Relaxed point defects in Hf5Ge3 (P63/mcm)

Each is one defect in a periodic cell, named by the atoms that it adds and removes. Nearby atoms may have rearranged, and its site needn't be the most stable one. Unless it was free, the lattice is the bulk crystal's, which may come from another functional.

One interstitial He atom (Ge6HeHf10), relaxed in r2SCAN with the lattice free:
17
Lattice="0.0001 0.0001 5.5718 -3.9892 6.9067 0.0001 -7.976 0.0014 0.0001" pbc="T T T"
Hf -1.094 1.785 1.292
Ge -6.478 2.593 1.292
Ge -2.49 4.203 1.292
Hf -5.081 5.012 1.292
Hf -9.869 6.852 1.292
Ge -7.077 6.851 1.292
He -4.019 6.851 1.294
Hf -4.019 2.247 2.684
Hf -8.007 4.549 2.684
Hf -7.017 1.659 4.078
Ge -1.592 2.648 4.077
Ge -5.581 4.147 4.078
Hf -3.029 5.136 4.078
Ge -8.873 6.851 4.077
Hf -6 6.851 4.078
Hf -4.019 2.247 5.472
Hf -8.007 4.549 5.472
